Relaxed point defects in ZnAl2Te4 (P-421m)

Each is one defect in a periodic cell, named by the atoms that it adds and removes. Nearby atoms may have rearranged, and its site needn't be the most stable one. Unless it was free, the lattice is the bulk crystal's, which may come from another functional.

One Te vacancy (Al16Te31Zn8, charge +2), relaxed in r2SCAN:
55
Lattice="0 0 11.9262 12.0826 0 0 0 12.0826 0" pbc="T T T"
Al 12.046 0.016 0.049
Al 6.058 6.005 0.05
Al 0.011 6.053 0.097
Te 1.599 1.595 1.385
Te 7.627 1.587 1.421
Te 4.477 4.414 1.423
Te 10.501 4.46 1.374
Te 7.637 7.641 1.385
Te 1.616 7.659 1.369
Te 4.479 10.521 1.413
Te 10.456 10.519 1.424
Al 3.014 0.036 2.941
Zn 2.951 5.983 2.923
Zn 12.025 8.993 2.926
Al 6.077 9.055 2.941
Al 9.063 0.004 3.007
Al 6.045 3.023 3.008
Zn 12.062 3.07 2.96
Zn 9.112 6.021 2.961
Te 10.623 1.441 4.536
Te 1.403 4.626 4.549
Te 7.483 4.582 4.537
Te 4.662 7.452 4.52
Te 1.413 10.704 4.521
Te 4.565 1.432 4.585
Te 10.667 7.445 4.55
Te 7.473 10.606 4.584
Al 2.691 8.732 5.472
Al 2.972 3.122 5.945
Al 9.162 9.014 5.946
Al 8.981 2.939 5.954
Te 4.642 4.638 7.315
Te 10.637 4.595 7.311
Te 10.679 10.685 7.315
Te 7.443 1.402 7.353
Te 1.416 1.491 7.354
Te 1.491 7.533 7.445
Te 7.531 7.456 7.353
Zn 9.06 0.046 8.894
Zn 6.087 3.019 8.894
Al 12.038 3.031 8.93
Al 3.11 5.989 8.931
Al 9.073 5.996 8.929
Al 12.03 9.153 8.93
Zn 2.687 0.417 9.332
Zn 6.46 8.728 9.332
Te 10.52 1.594 10.514
Te 4.542 1.658 10.548
Te 1.558 4.489 10.481
Te 7.635 4.479 10.513
Te 4.453 7.585 10.549
Te 10.531 7.6 10.48
Te 1.544 10.493 10.55
Te 7.7 10.584 10.549
Al 6.051 0.01 11.871

One Te vacancy (Al16Te31Zn8, charge -2), loosely relaxed in r2SCAN:
55
Lattice="0 0 11.9262 12.0826 0 0 0 12.0826 0" pbc="T T T"
Al 12.035 6.04 0.026
Al 6.065 6.065 0.03
Te 1.56 1.532 1.292
Te 7.612 1.571 1.436
Te 10.448 4.493 1.398
Te 1.566 7.628 1.356
Te 10.483 10.483 1.355
Te 4.497 4.508 1.482
Te 7.541 7.659 1.534
Te 4.489 10.55 1.463
Zn 12.052 3.029 2.905
Al 2.95 0.037 2.953
Al 6.03 3.047 3.022
Zn 9.094 6.048 3.038
Zn 2.935 6.114 3.024
Zn 12.073 9.021 2.957
Al 9.089 12.035 2.966
Al 5.913 9.021 3.127
Te 10.591 1.439 4.527
Te 1.378 4.596 4.522
Te 1.357 10.765 4.477
Te 4.522 1.495 4.575
Te 7.451 4.581 4.605
Te 10.693 7.462 4.587
Te 7.519 10.599 4.583
Te 4.321 7.644 4.714
Al 8.974 2.928 5.991
Al 2.923 3.152 6.022
Al 9.191 9.024 6.026
Al 2.63 9.244 6.267
Te 4.607 10.679 7.325
Te 7.451 1.441 7.438
Te 1.458 1.465 7.419
Te 10.642 4.55 7.359
Te 7.512 7.487 7.384
Te 10.795 10.504 7.375
Te 4.402 4.766 7.462
Al 1.073 8.486 8.371
Zn 9.095 11.923 8.848
Zn 5.998 3.113 8.926
Al 9.124 6.113 8.944
Zn 5.961 9.089 8.946
Zn 3.146 0.02 8.982
Al 12.077 2.972 8.986
Al 2.628 6.301 8.994
Te 10.886 7.641 10.166
Te 1.695 10.387 10.371
Te 10.528 1.465 10.477
Te 7.669 4.548 10.503
Te 7.608 10.458 10.508
Te 4.513 1.633 10.558
Te 1.553 4.387 10.597
Te 4.472 7.568 10.553
Al 0.058 11.924 11.784
Al 6.067 12.071 11.827

One Te vacancy (Al16Te31Zn8, charge +1, atomic moments summing to 0.4 μB), loosely relaxed in r2SCAN:
55
Lattice="0 0 11.9262 12.0826 0 0 0 12.0826 0" pbc="T T T"
Al 12.047 0.045 0.047
Al 6.087 6.005 0.046
Al 0.015 6.056 0.117
Te 1.616 1.597 1.383
Te 7.631 1.59 1.427
Te 4.511 4.4 1.403
Te 10.51 4.469 1.413
Te 1.619 7.662 1.394
Te 7.638 7.657 1.383
Te 4.478 10.519 1.436
Te 10.443 10.551 1.404
Zn 3.085 6.021 2.944
Zn 12.062 9.125 2.949
Al 2.975 0.008 2.977
Al 9.067 0.012 3.019
Al 6.053 3.026 3.019
Zn 0.018 3.07 2.969
Zn 9.11 6.059 2.968
Al 6.049 9.017 2.977
Te 10.644 1.444 4.544
Te 1.462 4.647 4.527
Te 7.486 4.603 4.545
Te 10.685 7.502 4.53
Te 4.561 1.444 4.586
Te 4.68 7.479 4.575
Te 7.484 10.604 4.586
Te 1.439 10.722 4.577
Al 2.154 8.195 4.904
Al 8.993 2.951 5.941
Al 2.99 3.136 5.958
Al 9.175 9.032 5.959
Te 10.65 4.609 7.293
Te 4.632 4.661 7.346
Te 10.7 10.673 7.347
Te 7.464 1.422 7.36
Te 1.411 1.508 7.355
Te 7.55 7.452 7.356
Te 1.524 7.565 7.504
Zn 9.074 0.043 8.895
Zn 6.084 3.033 8.893
Al 12.05 3.06 8.933
Al 3.064 6.019 8.947
Al 9.102 6.01 8.934
Al 12.06 9.105 8.947
Zn 2.671 0.409 9.33
Zn 6.453 8.711 9.332
Te 4.549 1.637 10.532
Te 10.522 1.617 10.502
Te 1.564 4.476 10.52
Te 7.659 4.479 10.501
Te 10.517 7.607 10.522
Te 7.676 10.592 10.534
Te 4.466 7.576 10.572
Te 1.534 10.506 10.572
Al 6.04 0.001 11.894

One Te vacancy (Al16Te31Zn8, charge -1, atomic moments summing to 0.4 μB), relaxed in r2SCAN:
55
Lattice="0 0 11.9262 12.0826 0 0 0 12.0826 0" pbc="T T T"
Al 6.015 6.065 0.015
Al 12.075 6.055 0.041
Te 1.566 1.522 1.337
Te 7.617 1.573 1.429
Te 10.47 4.497 1.375
Te 1.594 7.644 1.368
Te 10.478 10.481 1.375
Te 4.471 4.487 1.464
Te 7.517 7.643 1.52
Te 4.491 10.547 1.478
Zn 12.053 3.045 2.918
Al 2.955 0.017 2.99
Al 6.024 3.042 3.005
Zn 9.089 6.032 3.018
Zn 2.927 6.078 3.019
Zn 12.074 9.013 2.958
Al 9.085 12.044 2.973
Al 5.927 9.021 3.13
Te 10.602 1.436 4.528
Te 1.365 4.609 4.544
Te 1.365 10.708 4.521
Te 4.531 1.492 4.582
Te 7.45 4.57 4.586
Te 10.7 7.436 4.569
Te 7.529 10.596 4.598
Te 4.363 7.583 4.713
Al 8.969 2.917 5.976
Al 2.929 3.15 6.003
Al 9.208 9 5.998
Al 2.724 9.179 6.231
Te 10.628 4.548 7.348
Te 4.582 10.656 7.342
Te 7.477 1.41 7.445
Te 1.457 1.475 7.404
Te 4.452 4.749 7.428
Te 7.53 7.494 7.374
Te 10.836 10.498 7.365
Al 0.784 8.697 8.435
Al 9.114 6.094 8.93
Al 2.731 6.291 8.909
Zn 6.001 9.091 8.939
Zn 9.119 11.935 8.905
Zn 3.119 0.034 8.979
Al 12.075 2.981 8.965
Zn 6.016 3.064 8.951
Te 10.861 7.642 10.193
Te 1.661 10.426 10.401
Te 10.533 1.503 10.496
Te 1.569 4.458 10.515
Te 7.646 4.561 10.508
Te 4.435 7.612 10.515
Te 7.619 10.451 10.521
Te 4.495 1.622 10.563
Al 0.033 11.958 11.833
Al 6.067 12.072 11.835

One Te vacancy (Al16Te31Zn8, charge -3, atomic moments summing to 0.4 μB), loosely relaxed in r2SCAN:
55
Lattice="0 0 11.9262 12.0826 0 0 0 12.0826 0" pbc="T T T"
Al 12.019 6.033 0.023
Al 6.094 6.067 0.006
Te 1.574 1.568 1.338
Te 7.606 1.566 1.446
Te 10.469 4.472 1.424
Te 1.555 7.607 1.366
Te 7.649 7.667 1.413
Te 4.481 10.539 1.421
Te 10.521 10.528 1.397
Te 4.524 4.512 1.467
Al 6.031 3.05 3.026
Zn 12.064 3.042 2.953
Zn 2.977 6.116 3.023
Zn 9.112 6.074 3.014
Zn 0.027 9.035 2.988
Al 5.967 8.976 3.015
Al 9.089 12.046 2.994
Al 2.941 12.077 2.958
Te 1.405 4.617 4.543
Te 7.489 10.574 4.539
Te 1.426 10.698 4.531
Te 10.601 1.44 4.556
Te 4.519 1.48 4.56
Te 7.469 4.6 4.582
Te 10.675 7.49 4.595
Te 4.436 7.618 4.642
Al 8.986 2.96 5.993
Al 2.927 3.125 6.025
Al 9.148 9.041 6.039
Al 2.7 9.057 6.325
Te 4.607 10.665 7.343
Te 1.451 1.451 7.43
Te 7.43 1.476 7.405
Te 10.638 4.576 7.383
Te 4.429 4.727 7.424
Te 7.495 7.474 7.404
Te 10.692 10.552 7.387
Al 0.979 8.459 8.335
Zn 9.052 11.985 8.837
Zn 5.957 3.092 8.911
Al 2.653 6.371 8.87
Al 0.011 2.992 8.992
Al 9.095 6.11 8.99
Zn 5.962 9.101 8.967
Zn 3.122 12.046 9.008
Te 10.74 7.641 10.303
Te 1.625 10.397 10.413
Te 10.527 1.5 10.479
Te 7.637 4.496 10.486
Te 4.477 7.556 10.547
Te 7.615 10.5 10.511
Te 4.483 1.627 10.55
Te 1.569 4.437 10.555
Al 6.046 0 11.824
Al 0.073 11.981 11.808

One Zn vacancy (Al16Te32Zn7, charge -1, atomic moments summing to 0.6 μB), relaxed in r2SCAN:
55
Lattice="0 0 11.9262 12.0826 0 0 0 12.0826 0" pbc="T T T"
Al 6.038 6.034 0.017
Al 12.059 6.08 0.12
Al 0.053 12.077 0.065
Te 7.611 1.572 1.425
Te 4.47 4.472 1.427
Te 7.622 7.634 1.393
Te 1.609 7.69 1.362
Te 4.507 10.506 1.442
Te 10.478 10.527 1.43
Te 1.554 1.553 1.463
Te 10.72 4.462 1.614
Al 2.955 0 2.933
Al 9.132 0.038 3.045
Al 6.023 3.037 2.987
Zn 9.083 6.005 2.953
Zn 2.93 6.065 2.995
Al 6.062 9.025 2.993
Zn 12.071 9.024 2.972
Te 10.65 1.549 4.443
Te 4.533 1.467 4.545
Te 1.338 4.628 4.462
Te 10.635 7.462 4.547
Te 7.444 4.576 4.559
Te 4.612 7.488 4.551
Te 1.466 10.63 4.556
Te 7.506 10.616 4.561
Al 8.998 2.881 5.904
Al 2.891 3.136 5.887
Al 9.131 9.007 5.967
Al 3.101 9.129 5.954
Te 4.576 4.607 7.348
Te 10.609 4.564 7.337
Te 1.472 7.487 7.347
Te 10.667 10.67 7.329
Te 7.466 1.427 7.405
Te 1.438 1.49 7.372
Te 7.512 7.488 7.397
Te 4.631 10.677 7.364
Zn 3.047 0.008 8.944
Al 12.058 2.993 8.941
Al 3.03 6.006 8.936
Al 9.048 6.016 8.929
Al 12.067 9.093 8.894
Zn 6.014 2.952 8.964
Zn 6.016 9.099 8.958
Zn 9.028 12.077 8.963
Te 10.549 1.564 10.542
Te 1.522 4.488 10.514
Te 7.644 4.476 10.535
Te 4.443 7.572 10.506
Te 10.513 7.609 10.475
Te 1.539 10.485 10.474
Te 7.609 10.495 10.53
Te 4.432 1.583 10.553
Al 6.04 0.009 11.851

One Al vacancy (Al15Te32Zn8, charge -3), relaxed in r2SCAN:
55
Lattice="0 0 11.9262 12.0826 0 0 0 12.0826 0" pbc="T T T"
Al 6.034 6.041 0.037
Al 6.019 11.948 0.011
Al 12.069 0.115 0.072
Al 0.014 6.03 0.133
Te 1.613 1.498 1.415
Te 7.591 1.569 1.449
Te 4.506 4.449 1.446
Te 10.489 4.459 1.408
Te 7.628 7.631 1.395
Te 1.593 7.656 1.375
Te 10.498 10.538 1.441
Te 4.457 10.593 1.538
Zn 0.099 2.991 2.854
Al 5.98 9.061 2.891
Al 9.077 -0.001 2.998
Zn 9.089 6.035 2.972
Zn 2.973 6.058 2.978
Al 5.973 2.974 3.102
Zn 0.092 9.107 3.079
Te 1.574 10.701 4.445
Te 4.462 1.461 4.506
Te 10.627 1.462 4.531
Te 1.403 4.619 4.533
Te 7.486 4.587 4.55
Te 4.618 7.497 4.544
Te 10.665 7.456 4.519
Te 7.508 10.571 4.549
Al 8.983 2.939 5.944
Al 3.031 3.097 5.888
Al 9.161 8.993 5.934
Al 3.019 9.188 5.853
Te 10.634 4.581 7.347
Te 10.688 10.65 7.312
Te 7.445 1.417 7.352
Te 1.48 1.505 7.379
Te 4.587 4.631 7.409
Te 1.5 7.524 7.396
Te 7.536 7.5 7.392
Te 4.609 10.645 7.353
Al 0.001 2.977 8.945
Al 9.041 6.02 8.938
Al 0.009 9.111 8.914
Zn 9.009 12.048 8.896
Zn 5.991 2.922 8.96
Al 3.026 6.031 8.974
Zn 6 9.104 8.961
Zn 3.054 12.053 8.955
Te 10.471 1.572 10.455
Te 1.558 4.448 10.538
Te 7.592 4.484 10.499
Te 4.438 7.595 10.545
Te 10.552 7.577 10.48
Te 1.487 10.534 10.525
Te 7.638 10.482 10.499
Te 4.478 1.504 10.569

One Al vacancy (Al15Te32Zn8, charge -2, atomic moments summing to 0.6 μB), relaxed in r2SCAN:
55
Lattice="0 0 11.9262 12.0826 0 0 0 12.0826 0" pbc="T T T"
Al 6.041 6.042 0.028
Al 6.008 11.963 0.011
Al -0.001 0.08 0.07
Al 0.007 6.034 0.123
Te 1.61 1.578 1.388
Te 7.59 1.565 1.444
Te 4.504 4.458 1.439
Te 10.483 4.456 1.401
Te 1.593 7.65 1.376
Te 7.624 7.643 1.393
Te 10.509 10.537 1.451
Te 4.439 10.556 1.523
Zn 0.053 2.998 2.899
Al 5.983 9.05 2.916
Zn 9.092 6.045 2.963
Zn 2.973 6.057 2.977
Al 9.065 12.074 2.996
Al 5.997 3.006 3.077
Zn 0.071 9.078 3.079
Te 1.646 10.681 4.368
Te 10.622 1.432 4.54
Te 4.453 1.48 4.468
Te 1.403 4.614 4.533
Te 7.493 4.604 4.549
Te 10.67 7.442 4.535
Te 4.612 7.486 4.557
Te 7.497 10.578 4.557
Al 8.99 2.949 5.941
Al 3.022 3.1 5.908
Al 9.152 8.984 5.939
Al 3.04 9.174 5.888
Te 10.635 4.582 7.347
Te 10.687 10.644 7.312
Te 7.443 1.432 7.352
Te 1.486 1.489 7.376
Te 4.595 4.632 7.403
Te 1.488 7.529 7.395
Te 7.528 7.493 7.396
Te 4.616 10.66 7.357
Al 12.08 2.97 8.934
Al 9.038 6.017 8.943
Al -0.001 9.109 8.928
Zn 9.001 12.044 8.899
Zn 5.987 2.931 8.969
Al 3.037 6.042 8.966
Zn 6.005 9.104 8.961
Zn 3.057 12.051 8.967
Te 10.49 1.562 10.469
Te 1.552 4.459 10.515
Te 7.603 4.472 10.508
Te 4.442 7.6 10.545
Te 10.537 7.583 10.489
Te 1.507 10.516 10.534
Te 7.631 10.485 10.51
Te 4.47 1.514 10.572

One interstitial Te atom (Al16Te33Zn8, charge -2), loosely relaxed in r2SCAN:
57
Lattice="0 0 11.9262 12.0826 0 0 0 12.0826 0" pbc="T T T"
Al 0.062 -0.001 0.001
Al 6.113 6.019 0.019
Al 0.201 5.932 0.078
Te 7.677 1.533 1.397
Te 1.696 7.627 1.394
Te 10.603 10.503 1.446
Te 1.63 1.523 1.488
Te 10.62 4.442 1.478
Te 4.589 4.455 1.507
Te 7.65 7.564 1.518
Te 4.548 10.498 1.5
Al 9.116 11.995 2.938
Al 6.092 2.978 2.978
Zn 3.016 6.019 3.016
Zn 0.094 8.961 2.993
Al 3.032 12.034 3.047
Zn 0.011 2.998 3.085
Zn 9.169 5.94 3.069
Al 6.069 8.971 3.058
Te 10.603 1.27 4.528
Te 4.609 1.437 4.585
Te 7.445 4.472 4.551
Te 1.474 4.595 4.601
Te 10.743 7.431 4.576
Te 4.624 7.472 4.638
Te 1.514 10.587 4.611
Te 7.572 10.552 4.575
Al 8.769 2.608 5.822
Al 3.043 3.123 6.02
Al 9.237 8.968 6.004
Al 3.121 9.097 6.093
Te 10.311 4.259 6.891
Te 1.533 1.484 7.404
Te 4.702 4.642 7.392
Te 7.663 7.441 7.43
Te 10.754 10.632 7.374
Te 4.696 10.665 7.404
Te 7.359 1.229 7.482
Te 1.559 7.512 7.551
Al 11.806 2.931 8.645
Zn 6.153 9.064 8.937
Zn 3.121 0.006 8.998
Zn 6.093 2.987 8.99
Zn 9.07 11.974 8.98
Al 3.164 5.933 9.148
Al 9.281 6.13 9.102
Al 12.029 9.077 9.108
Te 11.717 5.339 9.554
Te 10.551 1.516 10.49
Te 7.696 4.502 10.523
Te 4.601 7.641 10.538
Te 1.637 10.513 10.545
Te 4.529 1.55 10.596
Te 7.676 10.425 10.592
Te 10.341 8.086 10.84
Te 2.326 4.287 10.945
Al 6.107 12.032 11.839

One interstitial Te atom (Al16Te33Zn8, charge -1, atomic moments summing to 0.5 μB), relaxed in r2SCAN:
57
Lattice="0 0 11.9262 12.0826 0 0 0 12.0826 0" pbc="T T T"
Al 0.05 12.059 0.014
Al 0.079 6.078 0.143
Te 7.667 1.522 1.393
Te 1.664 7.699 1.435
Te 10.557 10.491 1.431
Te 1.617 1.515 1.488
Te 10.592 4.447 1.465
Te 4.613 4.535 1.475
Te 7.698 7.62 1.511
Te 4.541 10.502 1.502
Al 6.063 2.953 2.945
Zn 2.986 6.072 3.02
Zn 0.055 9.016 3.02
Al 9.103 11.995 2.957
Zn 0.013 3.013 3.067
Zn 9.158 5.957 3.057
Al 6.07 8.978 3.055
Al 3.013 12.025 3.053
Te 10.578 1.325 4.537
Te 7.396 4.498 4.512
Te 4.59 1.452 4.574
Te 1.465 4.607 4.589
Te 10.736 7.429 4.576
Te 4.624 7.47 4.636
Te 1.498 10.599 4.636
Te 7.561 10.555 4.589
Al 8.732 2.677 5.816
Al 3.01 3.124 6.023
Al 9.216 8.946 6.003
Al 3.136 9.112 6.081
Te 10.317 4.325 6.943
Te 1.534 1.418 7.374
Te 4.651 4.629 7.439
Te 10.731 10.616 7.376
Te 4.727 10.665 7.386
Te 7.363 1.256 7.466
Te 7.688 7.402 7.453
Te 1.589 7.508 7.543
Al 11.738 2.756 8.582
Zn 6.189 9.065 8.909
Zn 6.092 2.98 9.001
Al 9.371 6.005 9.035
Zn 9.03 11.945 8.968
Zn 3.141 12.051 8.983
Al 12.073 9.078 9.059
Al 3.177 5.984 9.192
Te 12 5.104 9.574
Te 10.507 1.464 10.495
Te 7.735 4.487 10.517
Te 4.646 7.68 10.545
Te 1.63 10.508 10.542
Te 4.508 1.549 10.59
Te 7.669 10.419 10.599
Te 10.413 7.932 10.759
Te 2.332 4.424 11.136
Al 6.09 12.028 11.841
Al 6.194 6.076 11.921

One interstitial Zn atom (Al16Te32Zn9, charge +2), relaxed in r2SCAN:
57
Lattice="0 0 11.9262 12.0826 0 0 0 12.0826 0" pbc="T T T"
Al 0 6.044 0.072
Te 1.598 1.572 1.337
Te 10.483 4.446 1.344
Te 7.614 7.64 1.338
Te 1.623 7.664 1.296
Te 7.608 1.57 1.364
Te 4.467 4.447 1.367
Te 4.484 10.527 1.406
Te 10.489 10.512 1.369
Al 2.98 0.009 2.936
Al 6.021 3.027 2.931
Zn 11.987 2.955 2.871
Zn 9 5.948 2.876
Zn 3.046 6.131 2.861
Al 6.051 9.023 2.935
Zn 0.091 9.089 2.859
Al 9.064 12.064 2.93
Te 1.503 4.529 4.378
Te 10.569 7.549 4.378
Te 10.608 1.396 4.518
Te 4.549 1.468 4.52
Te 7.438 4.567 4.519
Te 4.622 7.48 4.514
Te 7.503 10.598 4.522
Te 1.437 10.664 4.515
Al 3.141 9.184 5.844
Al 8.908 2.866 5.865
Zn 12.067 6.03 5.867
Al 2.979 3.058 5.997
Al 9.094 9.025 5.996
Te 1.42 1.444 7.34
Te 4.615 4.626 7.312
Te 7.483 7.463 7.339
Te 4.637 10.681 7.313
Te 10.662 10.66 7.311
Te 7.43 1.388 7.357
Te 10.527 4.486 7.403
Te 1.538 7.582 7.408
Zn 6.007 2.95 8.92
Zn 6.013 9.102 8.909
Al 12.002 9.134 8.949
Zn 8.988 12.049 8.923
Zn 3.06 12.057 8.911
Al 0.03 2.928 8.966
Al 3.09 5.963 8.95
Al 8.968 6.073 8.964
Te 4.423 1.569 10.499
Te 10.495 1.559 10.486
Te 1.552 4.459 10.49
Te 7.597 4.455 10.484
Te 4.444 7.592 10.471
Te 10.498 7.594 10.487
Te 1.55 10.485 10.471
Te 7.608 10.464 10.499
Al 6.033 12.075 11.786
Al 6.03 6.036 11.891
Al 12.077 12.073 11.889

One interstitial Al atom (Al17Te32Zn8, charge +3), loosely relaxed in r2SCAN:
57
Lattice="0 0 11.9262 12.0826 0 0 0 12.0826 0" pbc="T T T"
Al 0.019 6.058 0.061
Te 1.633 1.596 1.334
Te 7.664 1.624 1.3
Te 1.627 7.671 1.319
Te 7.639 7.669 1.334
Te 4.49 10.53 1.347
Te 4.493 4.466 1.375
Te 10.512 4.468 1.35
Te 10.51 10.532 1.375
Al 9.171 0.116 2.853
Zn 0.035 3.088 2.9
Al 6.156 3.128 2.857
Zn 2.969 6.062 2.907
Zn 9.131 6.073 2.9
Zn 0.02 9.009 2.912
Al 5.965 8.963 2.863
Al 2.923 12.003 2.864
Te 4.523 1.547 4.422
Te 7.594 10.563 4.421
Te 10.674 1.445 4.495
Te 1.44 4.632 4.493
Te 7.489 4.631 4.497
Te 4.623 7.475 4.516
Te 10.675 7.476 4.495
Te 1.437 10.663 4.52
Al 9.062 3.018 5.805
Al 3.045 9.083 5.826
Al 6.051 0.005 5.97
Al 2.894 3.178 6.025
Al 9.222 8.932 6.027
Te 1.42 1.462 7.334
Te 10.637 4.593 7.291
Te 4.619 4.681 7.296
Te 1.487 7.524 7.337
Te 7.506 7.459 7.337
Te 10.727 10.658 7.294
Te 7.568 1.52 7.45
Te 4.542 10.58 7.462
Al 12.067 3.015 8.904
Al 3.048 6.046 8.916
Al 9.061 6.025 8.905
Al 0.009 9.085 8.915
Zn 2.932 0.112 9.021
Zn 5.914 3.108 8.98
Zn 6.155 8.973 9.022
Zn 9.154 11.94 8.984
Te 4.446 1.607 10.513
Te 10.52 1.586 10.471
Te 1.56 4.478 10.462
Te 7.635 4.476 10.472
Te 4.443 7.601 10.503
Te 10.523 7.602 10.464
Te 1.562 10.481 10.503
Te 7.648 10.483 10.521
Al 6.062 0.022 11.777
Al 0.011 0.019 11.894
Al 6.063 6.048 11.891

One interstitial Al atom (Al17Te32Zn8, charge +2, atomic moments summing to 0.4 μB), relaxed in r2SCAN:
57
Lattice="0 0 11.9262 12.0826 0 0 0 12.0826 0" pbc="T T T"
Al 0.016 6.055 0.059
Te 1.605 1.605 1.343
Te 10.502 4.456 1.332
Te 7.651 7.644 1.341
Te 1.635 7.674 1.29
Te 7.632 1.587 1.359
Te 4.482 4.491 1.365
Te 4.499 10.537 1.397
Te 10.533 10.521 1.366
Al 9.143 0.04 2.886
Al 6.083 3.098 2.885
Zn 12.07 3.072 2.923
Zn 9.118 6.025 2.921
Zn 2.933 6.056 2.901
Al 5.997 8.934 2.877
Zn 0.017 8.972 2.902
Al 2.896 12.035 2.877
Te 4.349 1.642 4.4
Te 7.686 10.39 4.401
Te 10.632 1.421 4.515
Te 7.467 4.587 4.512
Te 1.341 4.694 4.492
Te 10.737 7.38 4.493
Te 4.604 7.464 4.508
Te 1.426 10.642 4.508
Al 6.249 0.206 5.781
Al 3.109 9.147 5.833
Al 9.031 2.985 5.867
Al 2.811 3.226 5.995
Al 9.269 8.851 5.995
Te 1.404 1.472 7.337
Te 10.643 4.598 7.308
Te 4.593 4.661 7.299
Te 7.517 7.442 7.337
Te 1.533 7.569 7.332
Te 10.703 10.634 7.299
Te 4.663 10.704 7.345
Te 7.612 1.569 7.611
Zn 2.999 0.096 8.948
Al 12.06 3.009 8.918
Al 9.054 6.016 8.918
Al 3.056 6.063 8.911
Zn 6.138 9.039 8.946
Al 0.024 9.095 8.908
Zn 5.891 3.121 9.027
Zn 9.163 11.931 9.028
Te 4.425 1.592 10.537
Te 10.528 1.576 10.5
Te 1.566 4.489 10.456
Te 7.621 4.483 10.5
Te 4.461 7.635 10.469
Te 10.535 7.604 10.455
Te 1.594 10.498 10.469
Te 7.636 10.462 10.536
Al 6.056 0.01 11.792
Al 0.034 0.011 11.886
Al 6.055 6.073 11.885

Te in place of one Zn atom (Al16Te33Zn7, charge +2), relaxed in r2SCAN:
56
Lattice="0 0 11.9262 12.0826 0 0 0 12.0826 0" pbc="T T T"
Al 6.024 6.074 0.028
Al 12.08 6.097 0.01
Te 1.837 1.43 1.14
Te 10.272 4.544 1.215
Te 7.609 1.576 1.417
Te 4.479 4.451 1.427
Te 1.577 7.62 1.389
Te 7.618 7.696 1.367
Te 4.5 10.489 1.43
Te 10.526 10.532 1.425
Al 6.027 3.035 3.002
Te 0.025 3.056 2.982
Zn 3.043 6.097 2.953
Zn 9.008 6.118 2.982
Al 6.055 9.026 2.99
Zn 12.08 9.001 2.984
Al 3.025 12.016 2.997
Al 9.025 12.026 2.951
Te 7.463 4.588 4.548
Te 10.646 7.433 4.534
Te 4.532 1.476 4.564
Te 4.632 7.498 4.57
Te 1.438 10.641 4.553
Te 7.49 10.608 4.585
Te 10.521 1.322 4.719
Te 1.525 4.827 4.795
Al 9.116 8.959 5.968
Al 3.125 9.162 5.955
Al 8.916 3.029 6.071
Al 3.01 3.081 6.079
Te 1.515 7.507 7.347
Te 10.632 10.642 7.329
Te 4.663 10.698 7.35
Te 7.441 1.41 7.413
Te 1.428 1.466 7.396
Te 4.661 4.635 7.41
Te 10.635 4.621 7.364
Te 7.473 7.473 7.388
Al 12.057 2.996 8.947
Al 9.031 6.072 8.939
Al 0.013 9.091 8.872
Zn 3.06 12.047 8.928
Zn 6.054 2.987 9.008
Al 3.068 6.039 8.955
Zn 6.017 9.105 8.958
Zn 9.003 12.045 8.966
Te 4.45 1.546 10.539
Te 10.52 1.557 10.512
Te 1.549 4.475 10.5
Te 4.44 7.608 10.527
Te 10.508 7.664 10.467
Te 1.583 10.439 10.468
Te 7.628 10.466 10.542
Te 7.644 4.523 10.558
Al 0.001 12.012 11.84
Al 6.054 12.052 11.84

Te in place of one Zn atom (Al16Te33Zn7, charge +1, atomic moments summing to 0.6 μB), relaxed in r2SCAN:
56
Lattice="0 0 11.9262 12.0826 0 0 0 12.0826 0" pbc="T T T"
Al 6.001 6.052 0.032
Al 12.039 6.11 0.025
Te 1.843 1.273 1.114
Te 10.253 4.59 1.243
Te 7.606 1.572 1.433
Te 1.562 7.614 1.41
Te 7.603 7.667 1.373
Te 4.51 10.481 1.439
Te 4.446 4.455 1.452
Te 10.475 10.507 1.461
Te 0.414 3.437 2.605
Al 9.07 0.004 3.024
Al 6.016 3.028 2.998
Zn 3.051 6.124 3.016
Zn 8.957 6.1 3.029
Al 6.078 9.042 2.994
Zn 12.05 8.988 2.997
Al 3.009 11.977 3.016
Te 10.615 1.403 4.601
Te 4.5 1.484 4.561
Te 7.437 4.552 4.581
Te 10.612 7.428 4.558
Te 4.673 7.523 4.585
Te 1.433 10.604 4.575
Te 7.499 10.612 4.586
Te 1.521 4.907 4.841
Al 8.969 2.919 5.981
Al 9.111 8.98 5.988
Al 3.129 9.142 5.973
Al 2.971 3.098 6.067
Te 10.645 10.657 7.326
Te 7.453 1.393 7.396
Te 1.426 1.459 7.406
Te 4.633 4.631 7.414
Te 10.6 4.569 7.367
Te 1.509 7.494 7.36
Te 7.473 7.473 7.397
Te 4.647 10.696 7.371
Al 9.024 6.05 8.938
Al 12.08 9.087 8.859
Zn 6.074 2.974 8.964
Al 12.044 2.981 8.955
Al 3.047 6.021 8.974
Zn 6.012 9.098 8.966
Zn 9 12.042 8.962
Zn 3.057 12.056 8.963
Te 10.497 7.666 10.446
Te 10.512 1.541 10.531
Te 4.495 1.566 10.513
Te 1.517 4.47 10.523
Te 7.613 4.513 10.542
Te 4.425 7.599 10.536
Te 1.559 10.417 10.467
Te 7.623 10.459 10.549
Al 6.057 12.062 11.846
Al 12.041 11.953 11.864
